Relaxed structures from a DFT study of Rh(CH3CH(CH2)CH3)F2 adsorbed on Al/Rh-terminated RhAl(110)

They can include metastable forms and reference structures, such as a clean host or a free molecule. Learned potentials proposed many of the starting structures, and made any amorphous part.

A slab (Al32C4F2H9Rh33), relaxed in rev-vdW-DF2 with the first 32 atoms held:
80
Lattice="10.3569 0 0 -3.4523 9.7646 0 0 0 27.5" pbc="T T F"
Rh 0.863 1.221 6
Al 3.452 1.221 6
Rh 6.042 1.221 6
Al 8.631 1.221 6
Al 0 3.662 6
Rh 2.589 3.662 6
Al 5.178 3.662 6
Rh 7.768 3.662 6
Rh -0.863 6.103 6
Al 1.726 6.103 6
Rh 4.315 6.103 6
Al 6.905 6.103 6
Al -1.726 8.544 6
Rh 0.863 8.544 6
Al 3.452 8.544 6
Rh 6.042 8.544 6
Al 0 0 8.114
Rh 2.589 0 8.114
Al 5.178 0 8.114
Rh 7.768 0 8.114
Rh -0.863 2.441 8.114
Al 1.726 2.441 8.114
Rh 4.315 2.441 8.114
Al 6.905 2.441 8.114
Al -1.726 4.882 8.114
Rh 0.863 4.882 8.114
Al 3.452 4.882 8.114
Rh 6.042 4.882 8.114
Rh -2.589 7.324 8.114
Al 0 7.324 8.114
Rh 2.589 7.324 8.114
Al 5.179 7.324 8.114
Rh 0.869 1.22 10.181
Al 3.453 1.222 10.242
Rh 6.034 1.223 10.18
Al 8.63 1.221 10.222
Al -0.006 3.667 10.239
Rh 2.593 3.656 10.18
Al 5.173 3.654 10.234
Rh 7.762 3.67 10.203
Rh -0.876 6.107 10.201
Al 1.725 6.102 10.221
Rh 4.325 6.101 10.205
Al 3.458 8.541 10.239
Rh 6.048 8.534 10.201
Al -1.719 8.554 10.231
Rh 0.86 8.551 10.18
Al 6.903 6.1 10.259
Rh 2.593 0.005 12.248
Rh 7.762 0.021 12.22
Rh 4.312 2.437 12.249
Rh 9.498 2.424 12.223
Rh 0.882 4.884 12.221
Rh 2.567 7.322 12.221
Rh 6.037 4.873 12.281
Rh -2.587 7.331 12.28
Al 5.179 0.003 12.424
Al 1.727 2.443 12.426
Al 6.908 2.443 12.408
Al 3.452 4.885 12.405
Al -0.004 7.317 12.398
Al 6.9 9.762 12.399
Al -1.666 4.841 12.667
Al 5.116 7.366 12.652
Rh 6.936 6.165 14.444
F -1.741 4.963 14.468
F 5.224 7.319 14.454
H -1.047 7.823 15.306
H 7.108 9.084 15.42
C -1.083 7.664 16.398
C 7.078 6.374 16.465
C 7.088 8.927 16.511
H -0.557 6.723 16.617
H 7.598 5.456 16.784
H 6.025 6.373 16.796
H 6.034 8.907 16.823
C -2.538 7.634 16.882
H -0.532 8.491 16.872
H 0.669 0.031 16.981
H -2.51 7.581 17.994

A slab (Al32C4F2H9Rh33), relaxed in rev-vdW-DF2 with the first 32 atoms held:
80
Lattice="10.3569 0 0 -3.4523 9.7646 0 0 0 27.5" pbc="T T F"
Rh 0.863 1.221 6
Al 3.452 1.221 6
Rh 6.042 1.221 6
Al 8.631 1.221 6
Al 0 3.662 6
Rh 2.589 3.662 6
Al 5.178 3.662 6
Rh 7.768 3.662 6
Rh -0.863 6.103 6
Al 1.726 6.103 6
Rh 4.315 6.103 6
Al 6.905 6.103 6
Al -1.726 8.544 6
Rh 0.863 8.544 6
Al 3.452 8.544 6
Rh 6.042 8.544 6
Al 0 0 8.114
Rh 2.589 0 8.114
Al 5.178 0 8.114
Rh 7.768 0 8.114
Rh -0.863 2.441 8.114
Al 1.726 2.441 8.114
Rh 4.315 2.441 8.114
Al 6.905 2.441 8.114
Al -1.726 4.882 8.114
Rh 0.863 4.882 8.114
Al 3.452 4.882 8.114
Rh 6.042 4.882 8.114
Rh -2.589 7.324 8.114
Al 0 7.324 8.114
Rh 2.589 7.324 8.114
Al 5.179 7.324 8.114
Rh 0.87 1.22 10.181
Al 3.453 1.221 10.243
Rh 6.035 1.222 10.18
Al 8.63 1.22 10.221
Al -0.006 3.666 10.239
Rh 2.594 3.656 10.18
Al 5.173 3.654 10.233
Rh 7.762 3.67 10.204
Rh -0.875 6.106 10.202
Al 1.726 6.102 10.221
Rh 4.325 6.1 10.204
Rh 0.86 8.55 10.181
Al 3.459 8.54 10.239
Rh 6.049 8.533 10.202
Al -1.719 8.554 10.232
Al 6.903 6.101 10.259
Rh 2.593 0.005 12.249
Rh 7.762 0.019 12.221
Rh 4.312 2.436 12.249
Rh 9.499 2.421 12.222
Rh 0.883 4.883 12.22
Rh 2.569 7.321 12.222
Rh 6.035 4.874 12.281
Rh -2.585 7.329 12.282
Al 5.179 0.002 12.425
Al 1.728 2.442 12.425
Al 6.907 2.442 12.406
Al 3.453 4.885 12.406
Al -0.003 7.317 12.4
Al 6.9 9.759 12.399
Al -1.666 4.839 12.658
Al 5.118 7.366 12.661
Rh 6.94 6.149 14.444
F 8.61 4.933 14.46
F 5.24 7.322 14.462
H -0.861 7.501 15.403
H -2.914 8.992 15.388
C 7.066 6.325 16.468
C -0.967 7.375 16.493
C -3.014 8.859 16.479
H 6.276 8.949 16.73
H 7.489 5.356 16.785
H -0.551 6.392 16.758
H 6.013 6.425 16.784
C -2.438 7.504 16.905
H -0.359 8.153 16.979
H -2.47 9.683 16.965
H -2.47 7.47 18.018

A slab (Al32C4F2H9Rh33), relaxed in rev-vdW-DF2 with the first 32 atoms held:
80
Lattice="10.3569 0 0 -3.4523 9.7646 0 0 0 27.5" pbc="T T F"
Rh 0.863 1.221 6
Al 3.452 1.221 6
Rh 6.042 1.221 6
Al 8.631 1.221 6
Al 0 3.662 6
Rh 2.589 3.662 6
Al 5.178 3.662 6
Rh 7.768 3.662 6
Rh -0.863 6.103 6
Al 1.726 6.103 6
Rh 4.315 6.103 6
Al 6.905 6.103 6
Al -1.726 8.544 6
Rh 0.863 8.544 6
Al 3.452 8.544 6
Rh 6.042 8.544 6
Al 0 0 8.114
Rh 2.589 0 8.114
Al 5.178 0 8.114
Rh 7.768 0 8.114
Rh -0.863 2.441 8.114
Al 1.726 2.441 8.114
Rh 4.315 2.441 8.114
Al 6.905 2.441 8.114
Al -1.726 4.882 8.114
Rh 0.863 4.882 8.114
Al 3.452 4.882 8.114
Rh 6.042 4.882 8.114
Rh -2.589 7.324 8.114
Al 0 7.324 8.114
Rh 2.589 7.324 8.114
Al 5.179 7.324 8.114
Rh 0.856 1.221 10.181
Al 3.453 1.221 10.221
Rh 6.048 1.219 10.18
Al 8.63 1.22 10.243
Al -0.007 3.652 10.232
Rh 2.582 3.672 10.202
Al 5.172 3.666 10.239
Rh 7.771 3.656 10.181
Rh -0.85 6.1 10.202
Rh 4.306 6.105 10.204
Al 6.905 6.104 10.221
Al -1.72 8.539 10.239
Rh 0.869 8.536 10.204
Rh 6.037 8.55 10.18
Al 3.458 8.552 10.234
Al 1.728 6.105 10.259
Rh 2.584 0.02 12.222
Rh 7.771 0.005 12.249
Rh 4.321 2.422 12.221
Rh 9.49 2.436 12.248
Rh 6.063 4.884 12.222
Rh 7.748 7.322 12.221
Rh 0.859 4.876 12.282
Rh 2.595 7.332 12.281
Al 1.731 2.446 12.4
Al 6.904 2.439 12.425
Al -1.723 4.888 12.399
Al 5.178 7.321 12.406
Al 1.723 9.763 12.406
Al 6.903 9.764 12.425
Al 3.514 4.84 12.658
Al -0.06 7.367 12.661
Rh 1.694 6.054 14.444
F 3.397 4.886 14.46
F 0.021 7.265 14.463
H 1.297 3.189 15.409
H -0.806 4.611 15.388
C 1.376 3.334 16.499
C -0.717 4.752 16.479
C 1.571 5.877 16.469
H -1.166 5.724 16.729
H 2.442 3.279 16.766
H 2.626 5.809 16.785
H 1.119 6.832 16.785
C 0.753 4.674 16.907
H 0.852 2.498 16.985
H -1.305 3.96 16.966
H 0.772 4.718 18.02

A slab (Al32C4F2H9Rh33), relaxed in rev-vdW-DF2 with the first 32 atoms held:
80
Lattice="10.3569 0 0 -3.4523 9.7646 0 0 0 27.5" pbc="T T F"
Rh 0.863 1.221 6
Al 3.452 1.221 6
Rh 6.042 1.221 6
Al 8.631 1.221 6
Al 0 3.662 6
Rh 2.589 3.662 6
Al 5.178 3.662 6
Rh 7.768 3.662 6
Rh -0.863 6.103 6
Al 1.726 6.103 6
Rh 4.315 6.103 6
Al 6.905 6.103 6
Al -1.726 8.544 6
Rh 0.863 8.544 6
Al 3.452 8.544 6
Rh 6.042 8.544 6
Al 0 0 8.114
Rh 2.589 0 8.114
Al 5.178 0 8.114
Rh 7.768 0 8.114
Rh -0.863 2.441 8.114
Al 1.726 2.441 8.114
Rh 4.315 2.441 8.114
Al 6.905 2.441 8.114
Al -1.726 4.882 8.114
Rh 0.863 4.882 8.114
Al 3.452 4.882 8.114
Rh 6.042 4.882 8.114
Rh -2.589 7.324 8.114
Al 0 7.324 8.114
Rh 2.589 7.324 8.114
Al 5.179 7.324 8.114
Rh 0.866 1.215 10.184
Al 3.446 1.212 10.234
Rh 6.034 1.23 10.199
Al 8.624 1.224 10.241
Al 0.002 3.662 10.224
Rh 2.601 3.658 10.199
Rh 7.761 3.662 10.201
Rh -0.868 6.11 10.179
Al 1.731 6.098 10.241
Rh 4.317 6.097 10.201
Al 6.909 6.11 10.231
Al -1.726 8.545 10.246
Rh 0.857 8.546 10.184
Al 3.451 8.546 10.224
Rh 6.05 8.542 10.179
Al 5.178 3.661 10.258
Rh -0.842 2.443 12.226
Rh 0.84 4.882 12.221
Rh 2.583 7.344 12.226
Rh 4.322 9.743 12.221
Rh 2.591 0.002 12.252
Rh 4.318 2.445 12.294
Rh 6.043 4.886 12.26
Rh -2.589 7.324 12.251
Al 5.183 0.018 12.421
Al 1.741 2.451 12.421
Al 8.627 4.878 12.405
Al -0.004 7.323 12.419
Al 5.176 7.319 12.405
Al -3.451 9.761 12.419
Al 6.956 2.394 12.661
Al 3.39 4.915 12.659
F 6.834 2.402 14.466
Rh 5.135 3.603 14.471
F 3.435 4.804 14.464
H 6.166 5.069 15.456
C 5.094 3.549 16.506
H 7.838 3.675 16.648
C 5.96 4.779 16.553
H 4.288 6.176 16.643
H 5.556 2.612 16.846
H 4.056 3.669 16.844
H 7.993 5.411 17.023
H 5.87 6.907 17.021
C 7.35 4.527 17.142
C 5.254 6.003 17.14
H 7.269 4.303 18.217
H 5.068 5.853 18.215

A slab (Al32C4F2H9Rh33), relaxed in rev-vdW-DF2 with the first 32 atoms held:
80
Lattice="10.3569 0 0 -3.4523 9.7646 0 0 0 27.5" pbc="T T F"
Rh 0.863 1.221 6
Al 3.452 1.221 6
Rh 6.042 1.221 6
Al 8.631 1.221 6
Al 0 3.662 6
Rh 2.589 3.662 6
Al 5.178 3.662 6
Rh 7.768 3.662 6
Rh -0.863 6.103 6
Al 1.726 6.103 6
Rh 4.315 6.103 6
Al 6.905 6.103 6
Al -1.726 8.544 6
Rh 0.863 8.544 6
Al 3.452 8.544 6
Rh 6.042 8.544 6
Al 0 0 8.114
Rh 2.589 0 8.114
Al 5.178 0 8.114
Rh 7.768 0 8.114
Rh -0.863 2.441 8.114
Al 1.726 2.441 8.114
Rh 4.315 2.441 8.114
Al 6.905 2.441 8.114
Al -1.726 4.882 8.114
Rh 0.863 4.882 8.114
Al 3.452 4.882 8.114
Rh 6.042 4.882 8.114
Rh -2.589 7.324 8.114
Al 0 7.324 8.114
Rh 2.589 7.324 8.114
Al 5.179 7.324 8.114
Rh 0.866 1.214 10.18
Al 3.445 1.211 10.231
Rh 6.034 1.23 10.202
Al 8.624 1.224 10.239
Al 0 3.662 10.221
Rh 2.601 3.659 10.201
Rh 7.757 3.664 10.204
Rh -0.867 6.109 10.18
Al 1.732 6.098 10.239
Rh 4.321 6.094 10.204
Al 6.91 6.111 10.234
Al -1.726 8.544 10.243
Rh 0.856 8.545 10.181
Al 3.452 8.544 10.222
Rh 6.048 8.542 10.181
Al 5.18 3.664 10.258
Rh -0.841 2.443 12.222
Rh 0.842 4.881 12.221
Rh -2.586 7.328 12.249
Rh 2.585 7.342 12.223
Rh 4.321 9.743 12.221
Rh -0.866 9.761 12.249
Rh 4.313 2.436 12.277
Rh 6.047 4.888 12.284
Al 5.183 0.004 12.402
Al 1.73 2.447 12.399
Al 8.629 4.879 12.406
Al -0.001 7.323 12.424
Al 5.175 7.319 12.407
Al -3.452 9.763 12.424
Al 6.967 2.397 12.656
Al 3.392 4.924 12.662
Rh 5.151 3.62 14.443
F 6.854 2.446 14.459
F 3.468 4.821 14.463
H 3.377 1.514 15.298
C 3.41 1.557 16.399
H 5.564 1.406 16.493
C 5.048 3.485 16.465
H 2.6 2.226 16.733
H 3.198 0.547 16.783
H 6.045 3.847 16.777
H 4.256 4.188 16.775
C 4.77 2.058 16.9
C 4.842 1.975 18.437
H 4.673 0.939 18.769
H 5.821 2.302 18.814
H 4.068 2.61 18.896
